Relaxed structures from a DFT study of interstitial H near the interface of amorphous HfO2 on amorphous InGaZnO4

They can include metastable forms and reference structures, such as a clean host or a free molecule. Learned potentials proposed many of the starting structures, and made any amorphous part.

A periodic cell (Ga20Hf40In20O160Zn20), relaxed in r2SCAN:
260
Lattice="11 0 0 0 11 0 0 0 26.3517" pbc="T T T"
O 7.892 1.057 0.039
O 6.069 8.417 0.084
In 1.726 9.349 0.225
O 4.378 5.74 0.437
O 5.184 0.112 0.467
Ga 0.879 4.368 0.72
O 3.439 8.298 0.671
In 9.533 2.189 0.89
O 10.39 5.635 0.888
Zn 5.235 2.053 0.997
O 0.208 8.004 1.112
O 7.633 9.801 1.522
Zn 6.987 7.53 1.588
O 7.188 5.454 1.688
In 4.841 9.596 1.821
O 0.749 10.33 1.844
In 1.89 1.071 1.919
In 9.7 9.598 1.856
O 0.766 2.874 1.991
O 1.849 5.397 1.988
Zn 7.268 0.622 2.05
O 3.668 2.179 2.205
Ga 9.001 5.543 2.233
In 3.643 6.629 2.216
O 6.645 2.455 2.333
O 8.793 7.489 2.304
Ga 0.65 6.8 2.46
O 9.261 0.884 2.641
O 9.234 3.693 2.642
O 5.369 7.78 2.78
O 3.204 10.47 2.84
Zn 2.954 3.802 2.897
Zn 6.197 4.235 2.903
O 1.982 7.856 3.127
O 5.853 10.894 3.388
O 4.512 4.908 3.461
O 10.464 5.964 3.641
Ga 1.61 9.642 3.579
Zn 4.231 0.958 3.723
Zn 8.148 2.476 3.839
In 0.108 3.879 3.796
O 10.342 9.328 3.923
O 1.229 0.649 4.099
O 7.672 6.024 4.529
In 9.134 7.637 4.517
In 10.196 0.413 4.598
O 2 4.03 4.587
In 5.798 7.224 4.756
Ga 6.845 10.418 4.834
O 3.679 6.851 4.939
O 6.768 3.306 5.012
O 7.303 8.691 4.979
O 8.173 0.719 5.223
O 10.201 2.667 5.198
O 3.737 1.757 5.397
O 2.065 9.461 5.44
In 3.656 4.837 5.552
Ga 7.269 4.84 5.882
In 2.022 0.65 6.1
Zn 5.428 2.196 6.063
Ga 3.003 8.036 6.123
O 5.971 0.125 6.312
O 5.644 5.633 6.313
O 9.925 7.551 6.475
O 10.964 10.776 6.499
O 4.765 8.498 6.701
Zn 0.399 8.831 6.775
Ga 10.631 3.083 6.947
Ga 7.735 1.009 7.084
O 0.078 4.798 7.417
O 8.341 4.92 7.384
O 1.83 7.455 7.399
Ga 4.883 10.171 7.461
O 0.997 1.955 7.617
O 3.284 4.504 7.572
Ga 9.764 6.127 7.582
O 6.463 2.283 7.694
Zn 5.562 6.989 7.725
O 3.145 10.745 7.715
O 9.189 2.197 7.77
Zn 1.748 5.63 8.086
O 8.461 10.619 8.054
In 10.398 0.419 8.448
O 7.196 7.292 8.69
O 0.607 9.565 8.834
In 7.786 3.499 8.921
O 5.759 10.443 9.025
Zn 2.017 2.302 9.178
O 4.491 6.47 9.232
Ga 4.198 4.556 9.257
O 10.259 6.693 9.325
In 7.555 9.22 9.25
Ga 2.389 10.026 9.273
Zn 5.48 1.397 9.448
O 3.929 2.695 9.567
O 6.088 4.51 9.999
O 2.395 5.4 10.097
Ga 10.9 8.354 10.057
O 3.643 8.938 10.052
O 2.137 0.494 10.297
O 7.145 1.996 10.277
O 10.076 0.949 10.415
Ga 3.146 7.151 10.529
O 9.022 3.987 10.579
In 6.311 6.628 10.561
O 9.277 9.053 10.584
Ga 9.631 5.712 10.778
O 1.33 2.776 10.96
O 1.388 7.914 11.064
O 6.5 8.796 11.086
Ga 4.924 9.83 11.177
O 5.038 0.666 11.321
In 8.283 0.683 11.354
Zn 0.63 0.62 11.57
In 3.379 1.859 11.589
Ga 1.703 4.432 11.637
O 8.176 6.447 11.615
Zn 6.737 3.373 11.699
O 4.521 6.755 11.84
O 0.004 5.236 11.906
O 3.479 3.939 12.17
In 9.86 3.247 12.439
In 8.583 8.459 12.522
O 0.266 9.955 12.569
O 7.899 2.189 12.886
Ga 4.447 5.274 12.887
O 4.298 9.428 12.883
Ga 1.052 8.33 12.957
O 8.034 10.515 13.003
O 6.171 4.558 13.138
O 10.745 1.561 13.197
O 2.612 1.026 13.331
O 2.029 6.712 13.441
O 10.391 7.491 13.361
O 1.152 3.914 13.605
Zn 7.763 5.798 13.706
Zn 5.603 8.383 13.715
O 7.271 7.642 13.863
Zn 10.221 10.721 13.939
O 9.392 4.614 13.978
Hf 0.242 5.74 14.13
Zn 3.264 10.353 14.177
Hf 1.392 2.121 14.479
Hf 7.361 0.984 14.605
O 4.278 5.572 14.719
O 1.859 8.876 14.733
O 5.599 2.271 15.064
Hf 3.027 7.195 15.28
Hf 5.656 4.251 15.394
O 8.893 10.881 15.365
O 0.593 0.316 15.516
O 4.749 8.269 15.483
O 8.376 2.361 15.712
O 7.35 5.173 15.654
O 6.025 10.843 15.716
O 1.665 5.708 15.818
O 2.834 2.632 15.862
O 0.033 2.798 15.935
O 10.208 6.003 15.915
O 3.232 10.796 16.073
Hf 9.19 4.267 16.179
Hf 4.494 1.254 16.531
Hf 9.921 1.158 16.55
Hf 1.291 9.749 16.696
O 7.547 7.834 16.905
Hf 5.995 9.108 16.957
O 10.802 8.258 17.106
O 2.412 7.872 17.152
O 5.38 4.335 17.336
Hf 0.608 6.42 17.436
Hf 1.742 3.333 17.505
O 10.884 4.338 17.676
O 10.334 10.588 17.789
O 5.863 1.526 18.017
O 8.313 4.601 17.96
O 5.167 7.507 18.034
Hf 6.775 6.109 18.129
Hf 9.01 8.692 18.113
O 9.286 1.939 18.314
O 3.454 2.283 18.277
O 7.552 10.102 18.282
O 2.128 10.264 18.386
O 4.914 10.058 18.501
O 2.116 5.138 18.554
O 0.982 1.95 18.677
Hf 3.53 8.525 19.013
Hf 5.22 3.251 19.152
O 8.137 7.166 19.24
Hf 9.808 3.73 19.294
O 10.594 6.178 19.319
Hf 6.286 0.271 19.677
Hf 9.831 0.398 19.655
Hf 2.578 0.834 19.694
O 5.845 5.301 19.708
O 1.671 7.773 19.698
O 9.994 9.078 19.912
O 6.839 2.523 20.173
O 4.568 1.288 20.374
Hf 1.382 5.771 20.362
O 8.651 4.748 20.546
O 3.001 9.933 20.62
O 8.136 0.069 20.693
O 0.591 0.188 20.662
O 0.404 4.051 20.716
O 4.26 7.623 20.677
O 9.734 2.162 20.775
O 4.162 3.85 20.789
Hf 9.262 6.647 20.933
Hf 0.815 9.12 21.038
O 2.286 2.032 21.369
O 5.996 9.963 21.436
Hf 4.673 5.744 21.575
Hf 7.5 3.575 21.748
O 0.156 7.055 21.749
O 7.933 7.844 21.849
Hf 0.406 2.273 21.887
O 2.541 5.939 21.98
Hf 4.126 2.352 22.319
O 6.511 5.247 22.285
Hf 4.196 9.24 22.258
Hf 7.912 9.798 22.328
O 10.09 9.595 22.532
O 2.094 8.695 22.605
O 4.026 0.243 22.838
O 6.155 2.434 22.883
O 8.952 5.66 22.867
O 5.101 7.416 23.102
O 8.703 2.934 23.249
O 4.158 4.308 23.208
Hf 1.534 6.972 23.447
O 0.625 0.843 23.456
O 0.407 3.429 23.531
Hf 7.246 6.763 23.567
O 8.515 0.164 23.942
O 7.279 8.807 24.076
O 3.262 2.144 24.294
Hf 10.389 10.45 24.348
Hf 9.689 4.44 24.353
O 3.959 9.287 24.516
O 6.119 0.327 24.568
Hf 7.317 2.006 24.572
O 0.09 6.045 24.598
O 2.953 6.351 24.697
Hf 4.122 0.263 24.867
O 5.895 5.856 24.887
O 0.607 8.657 24.872
Hf 1.204 2.082 25.015
Hf 4.005 4.367 25.173
O 8.484 6.38 25.264
Hf 4.575 7.433 25.323
O 8.242 3.618 25.62
O 5.571 3.087 25.729
Hf 7.268 10.037 25.771
O 10.783 0.828 25.908
O 10.746 3.368 25.932
Hf 10.154 7.307 25.859
O 9.296 9.285 25.88
O 2.264 3.71 26.013
O 2.379 0.418 26.115
Zn 6.85 4.842 26.246

A periodic cell (Ga40HHf80In40O320Zn40, charge +1), relaxed in HSE06:
521
Lattice="11 11 0 -11 11 0 0 0 26.3517" pbc="T T T"
O 7.89 12.041 0.026
O -4.946 8.42 0.117
O 6.071 8.423 0.072
O -3.116 12.084 0.057
In -9.292 9.341 0.228
In 1.719 9.33 0.254
O 4.375 5.739 0.423
O 4.362 16.736 0.43
O -5.814 11.091 0.471
O 5.17 11.104 0.473
Ga 0.871 4.345 0.732
O -7.578 8.295 0.658
O 3.439 8.294 0.659
Ga 0.867 15.342 0.709
In -1.491 2.164 0.885
O -0.616 5.611 0.879
In -1.447 13.154 0.898
O -0.594 16.636 0.883
Zn -5.767 13.032 1.004
Zn 5.222 13.038 1.005
O 0.197 7.982 1.135
O 0.181 19.004 1.104
O -3.338 9.804 1.521
O 7.675 9.783 1.487
Zn -4.031 7.492 1.599
Zn 6.987 7.517 1.577
O -3.815 5.425 1.701
O -3.807 16.44 1.669
In -6.165 9.574 1.816
In 4.834 9.579 1.805
In -1.301 9.553 1.88
O -10.253 10.31 1.854
O 0.738 10.309 1.858
In -9.115 12.047 1.942
In 1.882 12.05 1.911
In -1.291 20.56 1.867
O 0.807 2.872 2.018
O 1.851 5.399 1.973
Zn 7.266 11.59 2.043
O 0.761 13.849 1.982
O 1.845 16.373 1.97
Zn -3.726 11.611 2.074
Ga -1.996 5.517 2.224
In 3.641 6.617 2.193
O -7.344 13.148 2.212
O 3.646 13.16 2.207
Ga -1.997 16.525 2.215
In 3.626 17.617 2.196
O -2.222 7.457 2.31
O 6.628 13.426 2.346
O -2.214 18.461 2.316
O -4.388 13.433 2.372
Ga 0.634 17.77 2.43
Ga 0.657 6.783 2.478
O -1.753 3.674 2.636
O 9.25 11.888 2.65
O -1.761 14.682 2.621
O -1.747 11.899 2.67
O -5.658 7.756 2.777
O 5.36 7.765 2.76
O -7.796 10.441 2.832
O 3.204 10.456 2.817
Zn 2.943 3.782 2.893
Zn 2.951 14.793 2.897
Zn -4.808 15.233 2.883
Zn 6.195 15.212 2.926
O 1.989 7.848 3.116
O 1.968 18.825 3.099
O 4.503 4.903 3.447
O -5.141 10.849 3.4
O 5.861 10.851 3.384
O 4.503 15.903 3.467
O -0.535 5.938 3.633
Ga -9.372 9.61 3.571
Ga 1.637 9.634 3.575
O -0.535 16.935 3.624
Zn -6.759 11.929 3.716
Zn 4.236 11.934 3.709
In 0.106 3.86 3.803
Zn 8.156 13.45 3.83
Zn -2.844 13.468 3.838
In 0.103 14.858 3.785
O -0.713 9.301 3.933
O -0.696 20.303 3.924
O -9.777 11.605 4.105
O 1.221 11.607 4.105
O -3.341 5.991 4.541
In -1.895 7.604 4.523
O -3.338 16.99 4.527
In -1.882 18.601 4.513
O 1.999 4.032 4.585
In -0.808 11.378 4.602
In 10.196 11.377 4.595
O 1.991 15.017 4.582
In -5.216 7.177 4.737
In 5.799 7.189 4.726
Ga 6.846 10.38 4.835
O 3.692 6.855 4.932
Ga -4.163 10.375 4.854
O -3.73 8.642 4.983
O 7.287 8.65 4.969
O -4.213 14.267 5.045
O 6.779 14.275 5.023
O 3.676 17.848 4.954
O -0.781 2.636 5.195
O -2.823 11.658 5.248
O 8.181 11.665 5.234
O -0.792 13.648 5.189
O -8.946 9.426 5.431
O 2.07 9.441 5.43
O -7.256 12.685 5.409
O 3.748 12.689 5.405
In 3.641 4.857 5.533
In 3.625 15.848 5.545
Ga -3.744 4.813 5.894
Ga -3.741 15.817 5.886
Ga -8.001 8.024 6.141
Ga 3.011 8.028 6.122
In -8.98 11.607 6.095
In 2.025 11.609 6.097
Zn -5.564 13.153 6.067
Zn 5.442 13.152 6.065
O -5.368 5.611 6.303
O -5.021 11.076 6.343
O 5.985 11.082 6.32
O -5.36 16.624 6.293
O -1.087 7.496 6.466
O -0.038 10.736 6.501
O -1.088 18.495 6.463
O -0.039 21.742 6.497
O -6.258 8.476 6.738
O 4.756 8.477 6.716
Zn 0.388 8.786 6.762
Zn 0.379 19.79 6.753
Ga -0.361 3.035 6.945
Ga -0.364 14.043 6.939
Ga -3.261 11.97 7.092
Ga 7.74 11.957 7.088
O 0.068 4.751 7.42
O -2.674 4.881 7.399
O 1.823 7.42 7.365
O 0.068 15.755 7.436
O -2.678 15.895 7.396
O 1.812 18.422 7.388
O 3.299 4.502 7.546
Ga -6.128 10.145 7.486
Ga 4.886 10.144 7.468
O 0.998 1.907 7.615
Ga -1.242 6.078 7.578
O 1 12.914 7.598
O 3.292 15.503 7.565
Ga -1.24 17.082 7.582
Zn -5.453 6.962 7.724
Zn 5.553 6.966 7.718
O -7.87 10.709 7.714
O 3.145 10.703 7.714
O -4.531 13.236 7.711
O 6.48 13.231 7.705
O -1.803 2.155 7.771
O -1.806 13.166 7.769
Zn 1.745 5.598 8.06
O -2.547 10.594 8.086
O 8.459 10.58 8.076
Zn 1.744 16.603 8.089
In -0.603 11.375 8.435
In 10.391 11.373 8.438
O -3.817 7.281 8.685
O 7.17 7.282 8.712
O 0.611 9.526 8.839
O 0.589 20.525 8.832
In -3.198 3.441 8.925
In -3.21 14.46 8.917
O 5.762 10.396 9.032
O -5.26 10.407 9.06
Zn 2.022 2.241 9.179
Ga 4.189 4.537 9.241
O 4.482 6.447 9.232
Zn 2.024 13.266 9.16
Ga 4.21 15.522 9.248
O -0.753 6.642 9.325
In -3.437 9.185 9.261
In 7.55 9.192 9.273
Ga -8.635 9.986 9.262
Ga 2.39 9.997 9.273
O 4.513 17.421 9.261
O -0.782 17.653 9.337
Zn -5.511 12.4 9.454
Zn 5.498 12.36 9.461
O -7.081 13.687 9.562
O 3.937 13.674 9.551
Ga -0.099 8.306 10.045
O -7.37 8.892 10.004
O -4.913 15.49 9.986
O 6.113 15.474 9.993
Ga -0.107 19.307 10.045
O 2.395 5.37 10.09
O 3.628 8.916 10.085
O 2.394 16.398 10.111
O -8.855 11.449 10.301
O 2.139 11.474 10.28
O 7.167 12.948 10.293
O -3.835 12.969 10.284
O -0.918 11.903 10.393
O 10.086 11.888 10.406
In -4.665 6.588 10.538
In 6.29 6.602 10.548
Ga 3.143 7.119 10.532
Ga 3.164 18.125 10.539
O -1.995 3.942 10.619
O -1.718 8.998 10.582
O -2.042 14.974 10.629
O -1.724 20.001 10.592
Ga -1.37 5.667 10.782
Ga -1.411 16.693 10.799
O 1.339 13.76 10.938
O 1.345 2.733 10.97
O 1.38 7.868 11.058
O -4.508 8.762 11.075
O 6.507 8.763 11.117
Ga -6.071 9.841 11.071
O 1.385 18.901 11.059
Ga 4.927 9.801 11.189
O 5.015 11.635 11.307
O -5.975 11.671 11.305
In -2.686 11.687 11.363
In 8.322 11.674 11.379
Ga 1.706 4.399 11.616
O -2.82 6.417 11.604
Zn -10.367 11.587 11.57
Zn 0.633 11.595 11.55
In -7.628 12.841 11.588
In 3.372 12.835 11.565
Ga 1.695 15.409 11.627
Zn -4.228 14.374 11.687
Zn 6.794 14.363 11.688
O -2.861 17.438 11.653
O 4.522 6.714 11.834
O 0.009 5.19 11.906
O -6.447 6.72 11.87
O -0.022 16.203 11.897
O 3.475 14.902 12.15
O 3.465 3.913 12.185
In -1.124 3.237 12.481
In -2.407 8.438 12.517
In -1.132 14.237 12.46
In -2.407 19.449 12.523
O 0.296 9.939 12.569
O 0.267 20.942 12.597
O -6.73 9.412 12.761
Ga 4.435 5.246 12.891
Ga 1.053 8.311 12.946
O 4.354 9.412 12.911
O -3.084 13.175 12.894
O 7.935 13.167 12.903
Ga 4.475 16.197 12.867
Ga 1.045 19.309 12.932
O -2.898 10.505 12.995
O 8.057 10.495 13.012
O -4.836 15.54 13.146
O 6.194 15.52 13.143
O -0.237 1.549 13.218
O -0.24 12.553 13.178
O -0.607 7.474 13.345
O -8.369 12.026 13.35
O 2.628 12.015 13.316
O -0.612 18.474 13.343
O 2.032 6.711 13.442
O 2.001 17.673 13.422
Zn -5.454 8.25 13.474
O 1.153 3.901 13.63
O 1.142 14.902 13.583
Zn -3.228 5.795 13.702
Zn -3.251 16.762 13.672
O -3.749 7.634 13.822
Zn 5.673 8.407 13.759
Zn -0.759 10.714 13.931
O -1.593 4.606 13.994
O 7.368 7.656 13.989
Zn 10.248 10.715 13.979
O -1.612 15.599 13.986
Hf 0.255 5.736 14.13
Zn -7.694 10.327 14.095
Hf 0.218 16.72 14.119
Zn 3.266 10.342 14.167
Hf 1.398 2.115 14.486
Hf 1.406 13.107 14.459
Hf -3.596 11.979 14.616
Hf 7.387 11.989 14.62
O 4.277 5.554 14.721
O 1.868 8.867 14.74
O 4.261 16.493 14.697
O 1.899 19.84 14.685
O -5.38 13.263 15.089
O 5.639 13.268 15.079
Hf 3.008 18.102 15.223
Hf 3.033 7.198 15.275
O -6.268 8.184 15.311
O -2.073 10.887 15.377
O 8.912 10.898 15.392
Hf -5.341 15.242 15.401
Hf 5.683 15.242 15.405
O 4.775 8.239 15.488
O 0.623 11.31 15.504
O -3.639 5.192 15.649
O -10.403 11.277 15.588
H 7.741 7.762 15.662
O -4.943 10.838 15.714
O 6.035 10.837 15.701
O -2.591 13.357 15.712
O 8.41 13.363 15.733
O -3.66 16.181 15.656
O 1.67 5.731 15.811
O 2.853 13.629 15.836
O 1.636 16.672 15.807
O -0.779 6.011 15.907
O -8.167 13.583 15.893
O 0.066 13.784 15.92
O -0.808 17.03 15.909
O 0.076 2.763 15.972
O -7.667 10.703 16.027
O 3.266 10.794 16.071
Hf -1.808 4.286 16.187
Hf -1.804 15.262 16.184
Hf -6.491 12.242 16.528
Hf 4.484 12.279 16.529
Hf -1.073 1.164 16.599
O 7.652 7.968 16.63
Hf -9.561 9.696 16.62
Hf -1.031 12.15 16.56
Hf 1.297 9.749 16.709
Hf -5.158 9.03 16.765
O -3.476 8.058 16.932
Hf 5.934 9.178 16.981
O -0.185 8.256 17.137
O 2.445 18.836 17.098
O -0.154 19.316 17.119
O 2.437 7.869 17.16
O -5.628 15.288 17.35
O 5.406 15.294 17.341
Hf 0.618 6.412 17.433
Hf 0.607 17.424 17.43
Hf 1.718 3.295 17.528
Hf 1.753 14.351 17.47
O -0.113 4.352 17.649
O -0.115 15.342 17.628
O -0.566 10.599 17.81
O -5.892 7.415 17.92
O 10.126 10.623 17.934
O -2.694 15.578 17.945
O -2.68 4.676 17.953
O 5.257 7.497 18.024
O -5.191 12.47 18.039
O 5.869 12.487 18.021
Hf -1.954 8.766 18.137
Hf -1.937 19.746 18.147
Hf -4.249 6.124 18.183
O 3.478 13.283 18.245
Hf -4.297 17.002 18.192
O -1.689 2.07 18.328
O 7.422 9.965 18.294
O -8.801 10.261 18.335
O -1.665 12.983 18.292
O -7.588 13.249 18.3
O 2.149 10.256 18.387
O -5.924 9.931 18.491
O 4.853 10.053 18.506
O 2.105 16.143 18.527
O 2.096 5.127 18.555
O -3.062 10.404 18.572
O 0.942 1.909 18.701
O 1.038 12.985 18.657
Hf -7.441 8.485 19.015
Hf 3.498 8.52 19.034
O -2.89 18.154 19.093
O -2.884 7.214 19.215
Hf -5.831 14.181 19.176
Hf 5.226 14.219 19.159
Hf -1.186 3.877 19.315
O -0.423 6.122 19.327
Hf -1.169 14.782 19.292
O -0.402 17.099 19.299
Hf -1.35 11.427 19.64
O -5.158 5.285 19.714
O 1.635 7.783 19.687
Hf 6.261 11.239 19.683
Hf 9.833 11.598 19.699
Hf -8.452 11.801 19.72
Hf 2.553 11.843 19.668
O -5.176 16.23 19.732
O 1.678 18.741 19.656
Hf -4.697 11.244 19.754
O -1.027 8.952 19.981
O -1.018 19.78 19.957
O -4.191 13.484 20.165
O 6.839 13.501 20.187
Hf 1.389 5.803 20.373
O -6.459 12.265 20.382
O 4.552 12.279 20.356
Hf 1.388 16.742 20.359
O -2.397 4.83 20.55
O -2.377 15.784 20.514
O -7.986 9.899 20.593
O 2.964 9.923 20.625
O 8.169 11.031 20.632
O -10.433 11.128 20.632
O 0.487 11.189 20.624
O 0.433 4.077 20.725
O -6.73 7.585 20.656
O 4.228 7.587 20.666
O -1.315 13.212 20.746
O 0.429 15.019 20.711
O -1.302 2.294 20.838
O -6.858 14.82 20.815
O 4.162 14.829 20.787
Hf -1.743 6.731 20.928
O -2.903 11.177 20.927
Hf -1.737 17.708 20.861
Hf 0.796 20.063 21.024
Hf 0.781 9.145 21.051
O -5.02 9.925 21.435
O 5.995 9.963 21.419
O -8.739 13.004 21.395
O 2.269 12.985 21.375
Hf 4.649 5.714 21.63
Hf 4.671 16.712 21.6
Hf -3.474 3.567 21.749
Hf -3.484 14.553 21.717
O 0.174 18.008 21.728
O 0.165 7.049 21.752
O -3.108 18.83 21.802
Hf 0.41 2.357 21.936
O -3.105 7.845 21.874
Hf 0.375 13.223 21.859
O 2.53 5.928 22.002
O 2.548 16.92 21.973
O -4.493 5.219 22.303
Hf -6.81 9.216 22.256
Hf 4.173 9.23 22.258
Hf 7.907 9.775 22.312
Hf -6.879 13.329 22.337
Hf 4.121 13.327 22.315
O -4.495 16.214 22.285
Hf -3.104 9.792 22.404
O -0.922 20.566 22.514
O 2.078 8.695 22.609
O -0.938 9.56 22.579
O 2.084 19.671 22.577
O -6.975 11.218 22.843
O 4.038 11.225 22.836
O -2.041 16.666 22.834
O -2.043 5.668 22.874
O -4.846 13.434 22.874
O 6.16 13.429 22.873
O -5.912 7.394 23.092
O 5.085 7.397 23.081
O 4.143 4.29 23.226
O -2.304 13.914 23.228
O 4.148 15.281 23.209
O -2.311 2.952 23.29
Hf 1.541 17.95 23.44
O 0.583 0.873 23.452
Hf 1.524 6.974 23.461
O 0.599 11.817 23.452
O 0.389 14.386 23.51
Hf -3.744 17.738 23.536
O 0.417 3.466 23.569
Hf -3.755 6.738 23.569
O 8.504 11.142 23.92
O 7.276 8.79 24.042
O -2.493 11.129 24.017
O -3.75 8.777 24.124
Hf 10.377 10.44 24.333
O -7.753 13.109 24.298
O 3.248 13.109 24.287
Hf -1.317 15.433 24.316
Hf -1.335 4.464 24.393
Hf -0.607 10.427 24.383
O -7.041 9.268 24.5
O 3.969 9.273 24.491
O 0.089 6.051 24.613
O -4.887 11.328 24.577
O 6.113 11.324 24.578
Hf -3.69 13.01 24.568
Hf 7.292 13.013 24.584
O 0.101 17.026 24.579
O 2.954 6.352 24.696
O 2.963 17.34 24.687
O -5.108 5.857 24.898
O 0.613 8.649 24.905
Hf -6.882 11.24 24.871
Hf 4.117 11.244 24.87
O -5.099 16.872 24.876
O 0.619 19.647 24.864
Hf 1.196 2.057 25.035
Hf 1.19 13.073 24.992
Hf 3.986 4.368 25.19
Hf 3.989 15.369 25.171
O -2.498 17.373 25.231
O -2.503 6.338 25.267
Hf -6.422 7.434 25.327
Hf 4.582 7.431 25.31
O -2.778 14.633 25.561
O -2.77 3.601 25.652
Hf 7.284 10.022 25.747
O -5.451 14.093 25.744
O 5.551 14.084 25.734
Hf -3.73 10.045 25.794
Hf -0.838 18.297 25.83
O -1.702 20.26 25.828
O -0.221 0.793 25.906
Hf -0.85 7.297 25.879
O -1.703 9.258 25.895
O -0.21 11.819 25.918
O -0.277 14.355 25.924
O -0.266 3.331 25.955
O 2.251 3.696 26.015
O 2.247 14.698 25.99
O -8.63 11.396 26.12
O 2.372 11.382 26.117
Zn -4.155 15.836 26.224
Zn -4.169 4.824 26.258
